Relaxed structures: P-3m1 PtSe2(0001) on Fm-3m Cu(110)

4 cells of PtSe2(0001) on 5 of Cu(110), with [11-20] along [001]; the film is strained by −2.3% and −4.3% in the plane and +5.5% along its normal. The learned potential PET-MAD placed the film on the substrate, for up to three pairs of terminations. DFT then relaxed up to 6 Å on each side of the interface, with the rest of the substrate held and the rest of the film rigid, and the same atoms of each slab alone.

The interface (50 Cu, 12 Pt and 24 Se atoms), relaxed in r2SCAN+rVV10:
86
Lattice="0 3.5694 0 -12.6197 0 0 0 0 40.32" pbc="T T F"
Cu -11.354 1.783 6.602
Cu -8.83 1.783 6.602
Cu -6.306 1.783 6.602
Cu -3.782 1.783 6.602
Cu -1.258 1.783 6.602
Cu -12.616 3.568 7.737
Cu -10.092 3.568 7.737
Cu -7.568 3.568 7.737
Cu -5.044 3.568 7.737
Cu -2.52 3.568 7.737
Cu -11.353 1.785 9.034
Cu -8.829 1.785 9.034
Cu -6.305 1.785 9.034
Cu -3.781 1.785 9.034
Cu -1.257 1.785 9.034
Cu -12.618 0 10.269
Cu -10.094 0 10.269
Cu -7.57 0 10.269
Cu -5.046 0 10.269
Cu -2.523 0 10.269
Cu -11.358 1.785 11.508
Cu -8.834 1.785 11.508
Cu -6.31 1.785 11.508
Cu -3.786 1.785 11.508
Cu -1.262 1.785 11.508
Cu -12.615 0.002 12.781
Cu -10.095 0 12.772
Cu -7.573 0.001 12.772
Cu -5.052 0.001 12.772
Cu -2.522 0.002 12.768
Cu -11.363 1.787 14.022
Cu -8.832 1.787 14.009
Cu -6.314 1.784 14.016
Cu -3.784 1.789 14.006
Cu -1.251 1.786 14.019
Cu -10.098 0.006 15.264
Cu -7.57 0.001 15.287
Cu -5.055 0.002 15.271
Cu -2.515 0.006 15.261
Cu -12.611 3.568 15.311
Cu -8.821 1.79 16.518
Cu -6.295 1.793 16.548
Cu -3.787 1.784 16.505
Cu -1.263 1.791 16.543
Cu -11.371 1.787 16.562
Cu -5.029 0.011 17.731
Cu -10.085 3.565 17.674
Cu -2.526 3.564 17.695
Cu -7.557 0.009 17.77
Cu -0.035 0.014 17.817
Se -6.964 1.482 19.743
Se -0.568 1.493 19.788
Se -3.694 3.295 19.784
Se -10.036 3.306 19.962
Pt -2.676 1.498 21.213
Pt -5.82 3.294 21.188
Pt -8.967 1.511 21.31
Pt -12.127 3.295 21.284
Se -4.765 1.508 22.561
Se -7.846 3.297 22.618
Se -1.618 3.284 22.591
Se -11.086 1.516 22.681
Se -6.788 1.511 25.48
Se -0.479 1.511 25.48
Se -9.943 3.296 25.48
Se -3.634 3.296 25.48
Pt -8.879 1.512 26.861
Pt -2.569 1.512 26.861
Pt -12.033 3.297 26.861
Pt -5.723 3.297 26.861
Se -10.968 1.513 28.242
Se -4.658 1.513 28.242
Se -7.813 3.297 28.242
Se -1.503 3.297 28.242
Se -6.71 1.509 31.058
Se -0.4 1.509 31.058
Se -9.865 3.294 31.058
Se -3.555 3.294 31.058
Pt -8.795 1.511 32.42
Pt -2.485 1.511 32.42
Pt -11.95 3.295 32.42
Pt -5.64 3.295 32.42
Se -10.883 1.512 33.805
Se -4.573 1.512 33.805
Se -7.728 3.296 33.805
Se -1.418 3.296 33.805

The strained slab of P-3m1 PtSe2(0001) alone (12 Pt and 24 Se atoms), relaxed in r2SCAN+rVV10:
36
Lattice="0 3.5694 0 -12.6197 0 0 0 0 28" pbc="T T F"
Se -6.877 1.496 7.009
Se -0.567 1.496 7.008
Se -10.032 3.281 7.008
Se -3.722 3.281 7.009
Pt -8.965 1.496 8.384
Pt -2.655 1.496 8.384
Pt -12.12 3.281 8.384
Pt -5.81 3.281 8.384
Se -11.053 1.496 9.743
Se -4.742 1.496 9.744
Se -7.897 3.281 9.743
Se -1.588 3.281 9.744
Se -6.807 1.5 12.621
Se -0.498 1.5 12.621
Se -9.962 3.284 12.621
Se -3.652 3.284 12.621
Pt -8.897 1.5 14.003
Pt -2.587 1.5 14.003
Pt -12.052 3.285 14.003
Pt -5.742 3.285 14.003
Se -10.987 1.501 15.384
Se -4.677 1.501 15.384
Se -7.832 3.286 15.384
Se -1.522 3.286 15.384
Se -6.729 1.498 18.199
Se -0.419 1.498 18.199
Se -9.884 3.282 18.199
Se -3.574 3.282 18.199
Pt -8.814 1.499 19.562
Pt -2.504 1.499 19.562
Pt -11.969 3.284 19.562
Pt -5.659 3.284 19.562
Se -10.902 1.5 20.946
Se -4.592 1.5 20.946
Se -7.747 3.284 20.946
Se -1.437 3.284 20.946
